Relaxed structures: Ti3Mn8Al

In Ti3Mn8Al, one Ti atom in 9 (next to 3 Al, 12 Mn and 1 Ti) was replaced by V, Zr or Hf. All runs used one cell of 36 atoms, in which the atoms and the lattice relaxed.

Ti3Mn8Al (P3m1), relaxed in HSE06:
{"group": "P3m1", "cell": {"a": 4.647, "c": 7.665}, "sites": [["Al", "1b", "1/3", "2/3", 0.8768], ["Mn", "1c", "2/3", "1/3", 0.4333], ["Mn", "1c", "2/3", "1/3", 0.9437], ["Mn", "3d", 0.0152, 0.5076, 0.1885], ["Mn", "3d", 0.3204, 0.1602, 0.6901], ["Ti", "1a", 0, 0, 0.3787], ["Ti", "1a", 0, 0, 0.9989], ["Ti", "1b", "1/3", "2/3", 0.5068]]}

V substituting for Ti (next to 3 Al, 12 Mn and 1 Ti) in Ti3Mn8Al (P3m1), 1 in 9, relaxed in r2SCAN:
{"group": "P31m", "cell": {"a": 8.085, "c": 7.713}, "sites": [["Al", "3c", 0, 0.6664, 0.1233], ["Mn", "3c", 0, 0.1606, 0.3072], ["Mn", "3c", 0, 0.3286, 0.0598], ["Mn", "3c", 0, 0.3336, 0.5666], ["Mn", "3c", 0, 0.5074, 0.8105], ["Mn", "6d", 0.1582, 0.827, 0.8129], ["Mn", "6d", 0.1726, 0.5059, 0.3095], ["Ti", "1a", 0, 0, 0.6238], ["Ti", "2b", "1/3", "2/3", 0.6231], ["Ti", "2b", "1/3", "2/3", 0.9997], ["Ti", "3c", 0, 0.6678, 0.4904], ["V", "1a", 0, 0, 0.0011]]}

V substituting for Ti (next to 3 Al, 12 Mn and 1 Ti) in Ti3Mn8Al (P3m1), 1 in 9, relaxed in PBEsol:
{"group": "P31m", "cell": {"a": 8.05, "c": 7.677}, "sites": [["Al", "3c", 0, 0.3333, 0.8766], ["Mn", "3c", 0, 0.4927, 0.1895], ["Mn", "3c", 0, 0.6665, 0.4337], ["Mn", "3c", 0, 0.6709, 0.94], ["Mn", "3c", 0, 0.8392, 0.6923], ["Mn", "6d", 0.1587, 0.3315, 0.1875], ["Mn", "6d", 0.1722, 0.6665, 0.6904], ["Ti", "1a", 0, 0, 0.3752], ["Ti", "2b", "1/3", "2/3", 0.0005], ["Ti", "2b", "1/3", "2/3", 0.3764], ["Ti", "3c", 0, 0.3323, 0.5101], ["V", "1a", 0, 0, 0.9992]]}

V substituting for Ti (next to 3 Al, 12 Mn and 1 Ti) in Ti3Mn8Al (P3m1), 1 in 9, relaxed in HSE06 (doubtful: the cells may differ in a second way, such as a distortion that only some of them made, so their differences needn't come from the stated change):
{"group": "P31m", "cell": {"a": 8.045, "c": 7.655}, "sites": [["Al", "3c", 0, 0.6624, 0.1246], ["Mn", "3c", 0, 0.1603, 0.3078], ["Mn", "3c", 0, 0.3235, 0.0527], ["Mn", "3c", 0, 0.3377, 0.5723], ["Mn", "3c", 0, 0.4942, 0.8019], ["Mn", "6d", 0.1468, 0.8207, 0.8151], ["Mn", "6d", 0.1722, 0.5057, 0.3094], ["Ti", "1a", 0, 0, 0.6208], ["Ti", "2b", "1/3", "2/3", 0.0025], ["Ti", "2b", "1/3", "2/3", 0.6212], ["Ti", "3c", 0, 0.6701, 0.4915], ["V", "1a", 0, 0, 0.0102]]}

Zr substituting for Ti (next to 3 Al, 12 Mn and 1 Ti) in Ti3Mn8Al (P3m1), 1 in 9, relaxed in r2SCAN:
{"group": "P31m", "cell": {"a": 8.135, "c": 7.756}, "sites": [["Al", "3c", 0, 0.6637, 0.126], ["Mn", "3c", 0, 0.1624, 0.3141], ["Mn", "3c", 0, 0.3323, 0.5667], ["Mn", "3c", 0, 0.3397, 0.0597], ["Mn", "3c", 0, 0.5135, 0.8129], ["Mn", "6d", 0.1653, 0.8251, 0.8075], ["Mn", "6d", 0.1728, 0.5058, 0.3094], ["Ti", "1a", 0, 0, 0.6203], ["Ti", "2b", "1/3", "2/3", 0.0013], ["Ti", "2b", "1/3", "2/3", 0.6216], ["Ti", "3c", 0, 0.664, 0.4913], ["Zr", "1a", 0, 0, 0.9986]]}

Zr substituting for Ti (next to 3 Al, 12 Mn and 1 Ti) in Ti3Mn8Al (P3m1), 1 in 9, relaxed in PBEsol:
{"group": "P31m", "cell": {"a": 8.096, "c": 7.72}, "sites": [["Al", "3c", 0, 0.6633, 0.1259], ["Mn", "3c", 0, 0.1625, 0.3143], ["Mn", "3c", 0, 0.3328, 0.566], ["Mn", "3c", 0, 0.339, 0.0602], ["Mn", "3c", 0, 0.5095, 0.8122], ["Mn", "6d", 0.1633, 0.8247, 0.8079], ["Mn", "6d", 0.1725, 0.5054, 0.3097], ["Ti", "1a", 0, 0, 0.6207], ["Ti", "2b", "1/3", "2/3", 0.0003], ["Ti", "2b", "1/3", "2/3", 0.6225], ["Ti", "3c", 0, 0.6646, 0.4906], ["Zr", "1a", 0, 0, 0.9992]]}

Zr substituting for Ti (next to 3 Al, 12 Mn and 1 Ti) in Ti3Mn8Al (P3m1), 1 in 9, relaxed in HSE06 (doubtful: the cells may differ in a second way, such as a distortion that only some of them made, so their differences needn't come from the stated change):
{"group": "P31m", "cell": {"a": 8.108, "c": 7.695}, "sites": [["Al", "3c", 0, 0.3358, 0.8715], ["Mn", "3c", 0, 0.4691, 0.1893], ["Mn", "3c", 0, 0.6619, 0.9522], ["Mn", "3c", 0, 0.6741, 0.4244], ["Mn", "3c", 0, 0.8364, 0.6856], ["Mn", "6d", 0.1722, 0.6672, 0.6901], ["Mn", "6d", 0.1729, 0.8257, 0.1924], ["Ti", "1a", 0, 0, 0.3828], ["Ti", "2b", "1/3", "2/3", 0.3813], ["Ti", "2b", "1/3", "2/3", 0.9945], ["Ti", "3c", 0, 0.3397, 0.5077], ["Zr", "1a", 0, 0, 0.0005]]}

Hf substituting for Ti (next to 3 Al, 12 Mn and 1 Ti) in Ti3Mn8Al (P3m1), 1 in 9, relaxed in r2SCAN:
{"group": "P31m", "cell": {"a": 8.127, "c": 7.753}, "sites": [["Al", "3c", 0, 0.3357, 0.8746], ["Hf", "1a", 0, 0, 0.0014], ["Mn", "3c", 0, 0.4886, 0.1874], ["Mn", "3c", 0, 0.6616, 0.9398], ["Mn", "3c", 0, 0.6675, 0.4339], ["Mn", "3c", 0, 0.8379, 0.6869], ["Mn", "6d", 0.1637, 0.3384, 0.1917], ["Mn", "6d", 0.1727, 0.6668, 0.6905], ["Ti", "1a", 0, 0, 0.3795], ["Ti", "2b", "1/3", "2/3", 0.3778], ["Ti", "2b", "1/3", "2/3", 0.9991], ["Ti", "3c", 0, 0.3355, 0.5089]]}

Hf substituting for Ti (next to 3 Al, 12 Mn and 1 Ti) in Ti3Mn8Al (P3m1), 1 in 9, relaxed in PBEsol:
{"group": "P31m", "cell": {"a": 8.09, "c": 7.717}, "sites": [["Al", "3c", 0, 0.6638, 0.1255], ["Hf", "1a", 0, 0, 0.9989], ["Mn", "3c", 0, 0.1623, 0.3133], ["Mn", "3c", 0, 0.3329, 0.5658], ["Mn", "3c", 0, 0.3378, 0.0604], ["Mn", "3c", 0, 0.5086, 0.8119], ["Mn", "6d", 0.1623, 0.8249, 0.8085], ["Mn", "6d", 0.1724, 0.5055, 0.3098], ["Ti", "1a", 0, 0, 0.6207], ["Ti", "2b", "1/3", "2/3", 0.0002], ["Ti", "2b", "1/3", "2/3", 0.623], ["Ti", "3c", 0, 0.6649, 0.4905]]}

Hf substituting for Ti (next to 3 Al, 12 Mn and 1 Ti) in Ti3Mn8Al (P3m1), 1 in 9, relaxed in HSE06 (doubtful: the cells may differ in a second way, such as a distortion that only some of them made, so their differences needn't come from the stated change):
{"group": "P31m", "cell": {"a": 8.103, "c": 7.691}, "sites": [["Al", "3c", 0, 0.6649, 0.1284], ["Hf", "1a", 0, 0, 0.9987], ["Mn", "3c", 0, 0.1631, 0.3132], ["Mn", "3c", 0, 0.327, 0.5756], ["Mn", "3c", 0, 0.3375, 0.048], ["Mn", "3c", 0, 0.5311, 0.8106], ["Mn", "6d", 0.1721, 0.5053, 0.3102], ["Mn", "6d", 0.1726, 0.3463, 0.8081], ["Ti", "1a", 0, 0, 0.6172], ["Ti", "2b", "1/3", "2/3", 0.0059], ["Ti", "2b", "1/3", "2/3", 0.6185], ["Ti", "3c", 0, 0.6616, 0.492]]}
